Relaxed structures from a DFT study of randomly placed Ni atoms on Si sites in NiSi2 (Fm-3m); 5.8 per 100 lattice sites, or 9% of the Si sites

They can include metastable forms, forms that only their symmetry keeps from distorting, and reference structures, such as a clean host or a free molecule. Many lattices were held, and may come from another functional. Learned potentials proposed many of the starting structures, and made any amorphous part.

A periodic cell (81 Ni and 126 Si atoms), relaxed in PBEsol with the lattice free:
207
Lattice="5.3565 -8.0345 8.0081 -10.7254 -8.0198 -2.6464 8.0656 -8.0171 -10.6809" pbc="T T T"
Ni -2.62 -16.046 -13.27
Si -1.249 -14.723 -12.003
Ni -2.631 -13.473 -10.768
Ni -0.007 -16.087 -10.617
Ni 2.601 -13.462 -10.585
Ni 5.508 -10.637 -10.514
Si 4.024 -12.038 -9.481
Si 4.046 -14.718 -9.355
Si 1.379 -17.401 -9.315
Si -1.34 -17.341 -9.264
Si 1.327 -14.746 -9.283
Si -1.324 -14.57 -9.292
Si -4.03 -14.507 -9.288
Ni -1.262 -11.984 -9.343
Si 1.204 -12.035 -9.346
Si 4.058 -9.339 -9.333
Si 6.753 -9.29 -9.249
Ni 0.025 -18.717 -7.979
Ni 2.715 -16.063 -7.959
Ni -2.685 -15.964 -7.953
Ni 5.393 -13.339 -8.035
Ni 2.669 -10.693 -8.029
Ni -2.806 -10.644 -7.955
Ni 5.333 -7.943 -7.959
Ni 0.085 -13.43 -7.877
Ni -5.501 -13.431 -7.846
Ni 7.997 -10.604 -7.848
Si 9.409 -12.17 -6.824
Si -4.056 -12.051 -6.775
Si -1.327 -11.899 -6.791
Si -1.334 -17.361 -6.664
Si 4.096 -14.683 -6.694
Si 6.858 -14.671 -6.698
Si 4.031 -12.021 -6.722
Si 6.666 -11.99 -6.66
Ni -1.165 -9.388 -6.721
Si 1.197 -9.377 -6.682
Si 3.95 -9.316 -6.685
Si 4.063 -20.056 -6.587
Si 1.386 -20.049 -6.615
Si 1.378 -17.404 -6.63
Si 4.042 -17.359 -6.587
Si -4.048 -14.674 -6.62
Si -1.322 -14.664 -6.628
Si 1.404 -14.72 -6.622
Si 1.398 -12.046 -6.649
Si -6.883 -11.89 -6.618
Si 6.676 -9.26 -6.626
Si 3.97 -6.66 -6.629
Ni -2.746 -8.128 -5.382
Ni 2.708 -18.724 -5.255
Ni 0.023 -16.047 -5.324
Ni 5.404 -15.963 -5.327
Ni 2.758 -13.386 -5.298
Ni -2.665 -13.339 -5.341
Ni 7.983 -13.249 -5.288
Ni -5.302 -10.783 -5.286
Ni 5.302 -10.632 -5.342
Ni 2.603 -8.026 -5.32
Ni 0.097 -10.829 -5.24
Si 9.439 -14.713 -4.205
Si -6.694 -9.332 -4.176
Si 6.954 -20.036 -4.064
Si 6.805 -17.337 -4.083
Si -1.331 -9.391 -4.15
Si -1.498 -6.744 -4.061
Ni 1.303 -4.049 -4.078
Si 9.482 -17.578 -4.019
Si 1.366 -17.376 -3.978
Si 4.089 -17.362 -3.981
Si -1.382 -17.333 -4
Si -4.028 -14.663 -4.009
Si -1.344 -14.692 -4.004
Si 1.374 -14.723 -3.977
Si 4.074 -14.711 -3.96
Si 6.75 -14.672 -3.993
Si 12.106 -14.747 -3.981
Si -6.687 -12.029 -3.982
Si -4 -12.023 -3.99
Si -1.341 -12.04 -3.972
Si 4.04 -12.006 -3.985
Si 6.669 -11.971 -4.004
Si 9.407 -12.025 -4.018
Si 1.326 -9.367 -3.959
Si -9.348 -9.316 -3.964
Si -4.054 -9.28 -3.967
Si 3.975 -9.329 -3.987
Si 6.696 -9.326 -4.016
Si 1.291 -6.525 -3.983
Si 4.101 -20.059 -3.855
Si 1.39 -12.071 -3.941
Ni -4.043 -6.714 -3.943
Si 3.934 -6.703 -3.947
Si 1.366 -20.041 -3.828
Ni 5.527 -18.637 -2.789
Ni -0.08 -18.604 -2.746
Ni 2.724 -16.066 -2.656
Ni -2.72 -16.009 -2.688
Ni 8.167 -16.027 -2.748
Ni 0.005 -13.403 -2.659
Ni 10.757 -13.361 -2.689
Ni -2.675 -10.692 -2.659
Ni 8.024 -10.67 -2.687
Ni -7.948 -10.614 -2.741
Ni -0.019 -8.018 -2.72
Ni 5.367 -8.047 -2.654
Ni -2.54 -5.309 -2.71
Ni -5.348 -13.362 -2.645
Ni 5.386 -13.323 -2.644
Ni 2.71 -10.695 -2.625
Ni -5.455 -8.094 -2.577
Ni 2.706 -5.374 -2.568
Si -4.06 -6.509 -1.485
Ni 1.258 -20.136 -1.362
Si 1.341 -17.479 -1.355
Si 6.804 -17.371 -1.422
Si 6.798 -14.686 -1.398
Si 9.418 -14.678 -1.376
Si 9.4 -12.014 -1.364
Si -1.348 -9.339 -1.381
Si -1.37 -6.703 -1.374
Si -4.092 -14.769 -1.313
Si -1.35 -14.721 -1.333
Si 1.376 -14.727 -1.322
Si 4.032 -14.713 -1.34
Si 12.067 -14.728 -1.345
Si 1.352 -12.068 -1.311
Si 4.011 -12.053 -1.278
Si -6.811 -12.017 -1.348
Si -4.036 -12.027 -1.325
Si 6.711 -12.003 -1.277
Si -9.374 -9.541 -1.291
Si -6.717 -9.387 -1.282
Si -4.045 -9.37 -1.324
Si 6.674 -9.38 -1.3
Si 1.354 -9.307 -1.252
Si 4.019 -9.35 -1.288
Si -6.741 -6.713 -1.292
Si 1.308 -6.695 -1.332
Si 4.044 -6.666 -1.323
Ni -4.034 -3.991 -1.267
Si -1.448 -3.998 -1.288
Si 4.074 -17.574 -1.227
Si -1.339 -17.337 -1.245
Si -1.381 -12.073 -1.227
Si 1.335 -4.037 -1.229
Ni 5.484 -16.008 -0.186
Ni 0.014 -10.697 -0.152
Ni 0.058 -15.988 -0.072
Ni -2.775 -13.483 -0.061
Ni -0.069 -5.446 -0.052
Ni 2.675 -13.401 0.019
Ni 8.08 -13.343 -0.011
Ni -5.354 -10.734 0.042
Ni 5.326 -10.704 0.044
Ni -2.725 -8.031 -0.045
Ni 2.727 -7.933 -0.037
Si 1.199 -17.399 1.328
Si 3.993 -14.965 1.271
Si -1.365 -14.765 1.311
Si 6.707 -14.733 1.277
Ni -1.424 -11.974 1.305
Si 9.555 -12.032 1.324
Si -1.278 -9.526 1.31
Si -4.009 -9.361 1.334
Si 6.683 -9.368 1.331
Si -1.402 -6.705 1.284
Si 4.061 -6.718 1.346
Ni -1.345 -17.37 1.366
Si -4.091 -14.739 1.352
Si 1.352 -14.726 1.42
Si -6.663 -12.055 1.39
Si -3.905 -12.078 1.376
Si 3.984 -12.092 1.357
Ni 1.406 -9.422 1.381
Si 3.855 -9.388 1.376
Si -1.138 -4.026 1.371
Ni 1.318 -3.996 1.353
Si 6.656 -12.106 1.459
Si 1.204 -11.882 1.464
Si 1.338 -6.642 1.45
Ni 5.243 -13.563 2.542
Ni 8.066 -10.72 2.477
Ni -0.037 -13.448 2.573
Ni -0.148 -8.029 2.574
Ni -2.758 -15.947 2.727
Ni -5.36 -13.381 2.744
Ni 5.343 -8.114 2.697
Ni 2.854 -5.377 2.677
Ni 2.798 -10.804 2.789
Ni -2.782 -10.632 2.772
Si 1.381 -9.251 3.84
Si -1.247 -12.014 3.867
Si -1.218 -14.709 4.02
Ni 1.27 -12.128 4.023
Si 4.237 -12.077 4.023
Si 6.839 -9.537 4.037
Si -1.368 -9.307 3.981
Si 3.948 -6.754 4.04
Ni 1.327 -6.721 4.018
Si -3.997 -14.687 4.084
Si 4.095 -9.453 4.067
Ni -0.005 -10.57 5.213
Ni -2.605 -13.34 5.365
Ni 2.772 -8.15 5.409
Ni 5.392 -10.696 5.488
Si 4.072 -9.396 6.745

A periodic cell (81 Ni and 126 Si atoms), relaxed in PBEsol with the lattice free:
207
Lattice="8.0197 8.0172 -5.3645 -10.668 7.9867 -2.6909 0.0264 8.0239 13.4609" pbc="T T T"
Si -3.979 14.666 -6.682
Si -1.329 14.706 -6.695
Ni -2.62 13.298 -5.376
Ni 7.977 8.051 -5.328
Ni -0.077 10.54 -5.25
Si 1.343 12.007 -4.187
Si 4.002 6.801 -4.024
Si -3.998 9.316 -4.009
Si -1.378 9.256 -4.003
Ni 4.027 9.27 -4.037
Si 6.485 9.343 -4.014
Si 4.049 11.949 -4.028
Si -6.671 12.006 -4.014
Si -3.973 11.981 -4.016
Si -1.309 11.976 -4.022
Si -3.967 14.615 -3.994
Si -1.307 14.66 -4.042
Si 1.373 14.714 -3.98
Si 1.459 9.272 -3.88
Ni -0.07 7.873 -2.77
Ni 2.674 5.325 -2.712
Ni -5.328 7.991 -2.677
Ni -8.017 10.658 -2.701
Ni 2.677 10.808 -2.733
Ni 0.019 13.336 -2.688
Ni -2.642 15.994 -2.711
Ni 5.383 7.916 -2.557
Ni -2.641 10.655 -2.637
Ni -5.301 13.296 -2.631
Si -1.378 4.035 -1.363
Si 1.324 4.025 -1.369
Si -1.367 6.641 -1.373
Si 1.346 6.78 -1.359
Si -9.354 9.319 -1.367
Si -6.665 9.319 -1.351
Si 6.672 9.345 -1.362
Si 4.019 12.045 -1.407
Si -1.342 17.344 -1.356
Si -4.136 17.357 -1.428
Si -4.188 4.006 -1.333
Si -6.637 6.569 -1.309
Si 4.012 6.614 -1.296
Si -3.981 6.683 -1.338
Si -3.984 9.328 -1.332
Si -1.118 9.344 -1.326
Ni 1.326 9.326 -1.349
Si 3.877 9.345 -1.35
Si 1.338 11.884 -1.343
Si -6.674 11.987 -1.325
Si -3.974 11.995 -1.297
Si -1.303 12.011 -1.316
Si -3.984 14.687 -1.325
Si -1.32 14.682 -1.34
Si 1.346 14.672 -1.34
Ni 5.404 10.781 -0.151
Ni -2.66 2.752 -0.076
Ni -2.741 18.599 -0.12
Ni -0.013 5.341 -0.047
Ni 2.714 7.867 0.026
Ni -7.987 8.021 0.029
Ni -2.621 8.044 -0.017
Ni -5.327 10.656 0.027
Ni 2.685 13.334 -0.039
Ni -2.647 13.359 0.026
Ni -5.2 16.03 0.019
Ni -0.003 16.03 -0.004
Ni -5.231 5.455 0.114
Ni -0.011 10.764 0.129
Si -1.337 4.006 1.31
Si 1.301 3.995 1.307
Si 1.339 6.633 1.302
Si -1.303 6.676 1.307
Ni 4.027 9.386 1.299
Si 4.073 11.939 1.305
Si 6.713 12.041 1.29
Ni -6.67 14.636 1.34
Si 1.304 14.638 1.31
Si 4.06 14.618 1.317
Si -3.988 17.37 1.348
Si -3.944 6.728 1.389
Si -3.96 9.343 1.374
Si -1.274 9.341 1.363
Si -9.34 9.364 1.352
Si -6.668 9.377 1.386
Si 1.501 9.351 1.352
Si -9.33 12 1.353
Si -3.946 11.969 1.359
Si -1.336 12.034 1.405
Si -6.669 12.144 1.375
Si 1.361 12.064 1.384
Si -4.067 14.704 1.407
Si -1.359 14.747 1.379
Si 1.372 17.329 1.367
Si -1.32 17.516 1.377
Ni -1.304 19.917 1.378
Si 4.006 6.775 1.52
Ni -0.019 2.652 2.649
Ni 2.59 5.266 2.625
Ni 0.016 7.932 2.595
Ni 2.646 15.852 2.586
Ni -2.616 5.376 2.674
Ni -5.317 8.051 2.741
Ni -2.617 10.63 2.748
Ni -7.998 10.702 2.722
Ni 2.73 10.846 2.698
Ni -5.179 13.225 2.709
Ni -0.041 13.377 2.737
Ni 5.407 13.35 2.673
Ni -2.651 16.08 2.715
Ni -5.229 18.728 2.681
Ni -2.656 21.462 2.666
Ni 0.191 18.587 2.767
Si 3.926 9.275 3.902
Si -1.264 4.064 4
Si -3.963 6.677 4.04
Si -1.254 6.691 4.024
Si 1.515 6.832 4.02
Si -1.121 9.338 4.047
Ni 1.318 9.386 3.954
Si 6.854 12.033 4.028
Si 4.101 12.05 4.042
Ni -6.561 14.688 4.033
Si 1.338 14.67 4.05
Si 6.716 14.709 4.019
Si 4.081 14.802 4.04
Si -6.567 17.314 3.982
Si 1.568 17.284 4.049
Si -3.792 20.027 4.049
Si -6.658 9.4 4.079
Si -3.972 9.359 4.121
Si 1.361 11.948 4.058
Si -3.961 11.973 4.101
Si -1.341 12.041 4.086
Si -6.639 12.126 4.077
Si -4.097 14.734 4.05
Si -1.362 14.755 4.066
Si -3.954 17.398 4.069
Si -1.291 17.488 4.075
Ni -1.283 19.999 4.065
Si -9.333 12.017 4.17
Ni -8.015 13.369 5.343
Ni 0.082 5.382 5.362
Ni -2.624 8.009 5.377
Ni -2.702 13.409 5.403
Ni 2.722 13.38 5.36
Ni 0.02 16.041 5.393
Ni -5.264 16.144 5.418
Ni 0.04 21.547 5.418
Ni 2.694 8.144 5.456
Ni -5.33 10.689 5.45
Ni -0.005 10.778 5.466
Ni 5.45 15.984 5.482
Ni -2.667 18.643 5.524
Ni 2.7 18.616 5.469
Si -1.113 19.998 6.645
Si -1.274 6.665 6.704
Si 1.487 6.721 6.686
Si -1.283 9.342 6.712
Si -1.336 12.071 6.722
Si 1.407 12.051 6.726
Si 4.126 12.061 6.694
Si -9.205 14.75 6.714
Si -1.338 14.7 6.736
Si 1.335 14.683 6.708
Si 4.042 14.686 6.745
Si -6.813 17.244 6.713
Si 1.362 9.392 6.796
Si -3.998 12.009 6.769
Si -6.805 12.147 6.813
Si -4.193 14.642 6.772
Ni -6.615 14.659 6.8
Si 6.74 14.697 6.772
Si -1.327 17.312 6.789
Si 4.044 17.336 6.798
Si -4.011 17.355 6.791
Si 1.32 17.462 6.795
Si -3.967 20.009 6.772
Ni 1.338 20.055 6.845
Si -3.974 9.318 6.88
Ni -0.007 7.957 8.004
Ni -2.542 10.717 8.01
Ni 2.822 10.774 7.978
Ni 2.61 15.962 8.012
Ni 0.017 13.333 8.068
Ni 5.407 13.385 8.111
Ni -2.717 15.953 8.093
Ni -5.328 18.679 8.136
Ni -5.287 13.173 8.222
Ni -8.022 16.017 8.216
Ni -3.969 9.268 9.345
Si -6.624 14.66 9.317
Si -1.286 9.327 9.418
Ni 1.364 9.405 9.359
Si 1.379 11.883 9.398
Si -1.331 12.019 9.424
Si 4.065 12.031 9.421
Si -9.348 14.607 9.426
Si -4.023 14.615 9.438
Si -1.362 14.621 9.406
Si 1.359 14.633 9.397
Si -6.661 17.329 9.437
Si -3.984 11.77 9.457
Si -6.778 11.97 9.65
Ni -0.05 10.755 10.817
Ni -2.715 13.316 10.77
Si 1.303 9.371 12.029
Si -1.328 9.373 12.128

A periodic cell (81 Ni and 126 Si atoms), relaxed in PBEsol with the lattice free:
207
Lattice="-2.6958 -13.4278 -0.0192 -10.7082 2.659 -8.0368 5.3167 -2.6896 -13.3552" pbc="T T T"
Ni -7.999 -13.385 -21.292
Si -6.759 -6.749 -20.214
Si -6.687 -12.057 -20.062
Si -6.725 -9.45 -20.139
Si -6.711 -4.039 -20.002
Si -3.913 -1.37 -20.025
Ni -5.496 -8.143 -18.816
Ni -5.476 -13.361 -18.698
Ni -8.035 -10.723 -18.743
Ni -5.357 -2.682 -18.703
Si -4.063 -12.163 -17.389
Si -9.404 -12.055 -17.437
Si -6.736 -12.063 -17.385
Si -6.728 -9.404 -17.386
Si -4.055 -9.278 -17.403
Si -6.592 -6.716 -17.402
Ni -4.048 -6.72 -17.394
Si -1.538 -6.721 -17.393
Si -4.059 -4.235 -17.415
Si -6.729 -4.011 -17.39
Si -1.329 -3.93 -17.411
Si -6.684 -1.343 -17.41
Ni -1.345 -1.349 -17.355
Si -3.969 -1.351 -17.266
Ni -8.048 -8.036 -16.068
Ni -0.034 -5.404 -16.092
Ni -2.771 -2.868 -16.105
Ni -8.057 -2.636 -16.064
Ni -5.441 0.081 -16.119
Ni -5.387 -10.732 -16.045
Ni -5.479 -5.291 -15.959
Ni -2.738 -13.302 -15.931
Ni -2.633 -8.172 -15.94
Si -4.047 -6.698 -14.863
Si -1.57 -1.33 -14.851
Si -9.571 -12.114 -14.751
Si -9.393 -9.413 -14.753
Si -1.361 -4.061 -14.779
Si -1.478 -14.733 -14.693
Si -6.739 -12.25 -14.723
Si 1.281 -12.164 -14.717
Si -1.342 -12.088 -14.661
Si -4.063 -12.015 -14.656
Si -6.746 -9.427 -14.73
Si -4.03 -9.43 -14.675
Si 1.447 -9.389 -14.738
Si -9.41 -6.77 -14.696
Si -6.737 -6.724 -14.705
Si -1.329 -6.735 -14.719
Si 1.276 -6.714 -14.745
Si -6.775 -4.003 -14.679
Si -4.074 -3.932 -14.672
Si -6.542 -1.36 -14.739
Ni -4.021 -1.323 -14.688
Si -1.286 -9.44 -14.646
Si 1.385 -4.052 -14.552
Ni -0.168 -2.633 -13.491
Ni -0.045 -13.523 -13.36
Ni -8.086 -10.806 -13.432
Ni 2.555 -10.837 -13.355
Ni -5.406 -8.064 -13.406
Ni 2.674 -5.555 -13.392
Ni -8.064 -5.422 -13.363
Ni -2.678 -5.384 -13.43
Ni -5.31 -13.325 -13.278
Ni -2.654 -10.737 -13.304
Ni 0.005 -8.072 -13.344
Ni -5.452 -2.768 -13.278
Ni -7.922 -0.135 -13.32
Si -4.023 -1.35 -12.165
Si 1.294 -12.154 -12.067
Si -9.473 -9.487 -12.114
Si -6.708 -9.463 -12.085
Si -9.425 -6.815 -12.131
Si -1.413 -6.762 -12.056
Si -4.064 -6.681 -12.116
Si -9.407 -4.071 -12.063
Si -3.958 -4.029 -12.056
Si 3.869 -4.031 -12.146
Si -9.353 -1.408 -12.073
Si 1.323 -14.767 -11.994
Si -1.347 -12.163 -12.02
Si -9.403 -12.131 -12.033
Si -6.725 -12.059 -12.021
Si -3.985 -12.08 -11.971
Si -4.068 -9.405 -12.045
Si 1.343 -9.381 -12.033
Si 1.308 -6.643 -12.009
Si -6.756 -4.079 -12.017
Si -1.223 -4.074 -12.047
Ni 1.27 -4.04 -12.034
Si 1.275 -1.547 -12.032
Si -6.698 -1.413 -11.962
Si -1.34 -1.341 -12.033
Si -1.37 -9.38 -11.882
Si -6.704 -6.718 -11.904
Ni -8.133 -8.185 -10.875
Ni 0.044 -10.802 -10.796
Ni -2.853 -8.015 -10.773
Ni -10.612 -5.511 -10.773
Ni -5.291 -5.274 -10.77
Ni -2.652 -13.488 -10.674
Ni -10.788 -10.822 -10.742
Ni -5.347 -10.721 -10.674
Ni 2.656 -8.072 -10.655
Ni -8.106 -2.791 -10.686
Ni -2.672 -2.699 -10.727
Ni -5.347 0.006 -10.688
Ni -0.123 -5.546 -10.63
Ni 2.703 -2.63 -10.626
Si 1.281 -4.056 -9.531
Si -6.688 -12.086 -9.373
Si -4.052 -12.146 -9.364
Si -1.339 -11.979 -9.401
Si 1.357 -12.03 -9.394
Si -12.051 -9.414 -9.384
Si -9.394 -9.444 -9.443
Ni -1.382 -9.395 -9.358
Si 1.187 -9.394 -9.36
Si -6.652 -9.186 -9.416
Si -9.175 -6.736 -9.382
Ni -6.769 -6.713 -9.411
Si -4.198 -6.708 -9.405
Si -6.757 -4.188 -9.364
Si -1.415 -4.136 -9.388
Si -9.407 -1.411 -9.384
Si -6.77 -1.359 -9.425
Si -4.012 -1.353 -9.408
Si -1.364 -1.369 -9.364
Si -9.578 1.327 -9.413
Si -9.383 -12.055 -9.267
Si -1.406 -6.963 -9.338
Si 1.318 -6.725 -9.312
Si -9.57 -4.063 -9.318
Si -3.876 -9.408 -9.198
Si -4.015 -4.049 -9.241
Si 1.332 -1.358 -9.157
Ni -7.917 -10.616 -8.154
Ni -5.445 -2.628 -8.17
Ni -8.14 -0.012 -8.18
Ni 0.05 -13.319 -8.118
Ni -10.663 -8.078 -8.107
Ni -2.683 -5.539 -8.093
Ni -0.127 -2.814 -8.112
Ni -2.721 -10.971 -7.992
Ni -5.299 -8.045 -7.999
Ni -2.698 -0.047 -8.005
Ni 0.051 -8.031 -7.898
Ni -8.149 -5.257 -7.92
Ni -10.665 -2.638 -7.915
Si -6.752 -6.725 -6.86
Si -1.524 -9.419 -6.81
Si -6.693 -1.165 -6.798
Ni -6.675 1.347 -6.756
Si -1.422 -12.325 -6.676
Si -6.849 -12.087 -6.734
Si -9.34 -9.55 -6.715
Si -6.567 -9.39 -6.7
Si -9.384 -6.757 -6.715
Si 1.341 -6.651 -6.669
Si -1.522 -4.071 -6.71
Si -6.553 -3.996 -6.718
Ni -4.03 -4.013 -6.688
Si 1.323 -3.866 -6.709
Si -3.985 -1.548 -6.723
Si -9.339 -1.306 -6.698
Si -1.177 -1.328 -6.677
Ni 1.308 -1.349 -6.675
Si -4.144 -12.022 -6.622
Ni -4.002 -9.448 -6.599
Si -4.02 -6.727 -6.636
Si -1.339 -6.705 -6.649
Si -9.363 -3.988 -6.486
Ni -7.885 -2.573 -5.461
Ni -0.103 -10.803 -5.429
Ni -8.063 -8.082 -5.383
Ni -0.003 -5.345 -5.36
Ni -5.244 -0.136 -5.42
Ni -5.542 -10.819 -5.261
Ni -2.592 -7.97 -5.25
Ni -5.501 -5.481 -5.339
Ni -2.546 -2.591 -5.297
Ni -2.837 -13.37 -5.209
Si -4.031 -9.427 -4.166
Si -4.081 -4.016 -4.249
Si 1.308 -1.393 -4.166
Si -6.959 -12.087 -3.995
Si -4.155 -12.068 -3.95
Si -1.399 -12.092 -4.015
Si -6.738 -9.381 -3.992
Si -1.345 -9.433 -4.036
Si -6.72 -6.784 -4.015
Si -4.061 -6.706 -4.031
Si -1.345 -4.029 -4.05
Si -3.996 -1.37 -4.009
Si -1.319 -6.693 -3.841
Si -1.376 -1.319 -3.78
Ni -2.793 -5.263 -2.813
Ni -2.702 -10.753 -2.673
Ni -5.313 -8.094 -2.674
Ni 0.038 -2.798 -2.742
Ni -2.865 0.073 -2.666
Si -1.32 -9.288 -1.373
Ni -1.342 -6.664 -1.386
Si -1.331 -4.13 -1.381
Si -4.045 -12.254 -1.347
Ni -1.32 -1.277 -1.343
